Ba2In2P2O (I4/mmm)

This crystal was derived from Ba2Sc2P2O (I4/mmm; itself a constructed crystal) by replacing Sc by In.

r2SCAN: meta-GGA DFT (VASP), gave the structure
HSE06: hybrid DFT (VASP), at the r2SCAN geometry
PBEsol: plane-wave DFT (VASP), relaxed for itself
MACE-MPA-0: machine-learned potential, relaxed for itself

Computing times, on virtual CPUs of a shared Intel Xeon server
Method | k-points | One run
r2SCAN (VASP) | 9×9×9 | 5.6 min on 2 CPUs
PBEsol (VASP) | 9×9×9 | 4.4 min on 1 CPU
SCAN (VASP) | 9×9×9 | 8.7 min on 2 CPUs
r2SCAN-L (VASP) | 9×9×9 | 5.6 min on 16 CPUs
HSE06 (VASP) | 8×8×8 | 34 min on 16 CPUs
MACE-MPA-0 | n/a | under 1 s on 1 CPU
One run is the wall time to compute the 7-atom cell from scratch, at fixed geometry with those k-points, plus any analysis of its bands, orbitals and charges, which differs between methods. HSE06 (VASP) takes its exact exchange from every second k-point along each axis.

The cell's proportions changed by 42% as it relaxed. A machine-learned potential finds that this structure, once disturbed, distorts and gains at least 202 meV per atom. The formation energy's elemental references include orthorhombic P. HSE06 tends to make a metal's bands too wide and its moments too large, so a GGA is often nearer to measurement. The density of states is a broadened average over interpolated bands, and can be 20% or more from the value at the Fermi level itself.

Method | Formation energy (eV/atom) | Volume per atom (Å³) | Bulk modulus (GPa) | Density of states at E_F (states/eV per atom)
r2SCAN | −0.983 | 25.31 | n/a | 0.49
HSE06 | n/a | n/a | n/a | 0.36
PBEsol | −0.887 | 24.33 | n/a | 0.49
MACE-MPA-0 | −0.874 | 25.97 | 53 | n/a

It has no band gap in r2SCAN. It has none in HSE06 either. Local-orbital BLYP in the program SIESTA disagrees on the volume per atom, giving 28.59 Å³.

At 0 K, MACE-MPA-0 finds it unstable, with imaginary vibration at the zone centre (down to 61i cm⁻¹).

The crystal is tetragonal (I4/mmm). Its primitive cell in extended XYZ format, in Å:
7
Lattice="0 -4.6624 0 0 0 -4.6624 8.15 -2.3312 2.3312" pbc="T T T"
O 0 0 0
P 1.994 -2.331 -2.331
P 6.156 -4.662 0
In 0 -2.331 0
In 0 0 -2.331
Ba 5.432 -2.331 -2.331
Ba 2.718 -4.662 0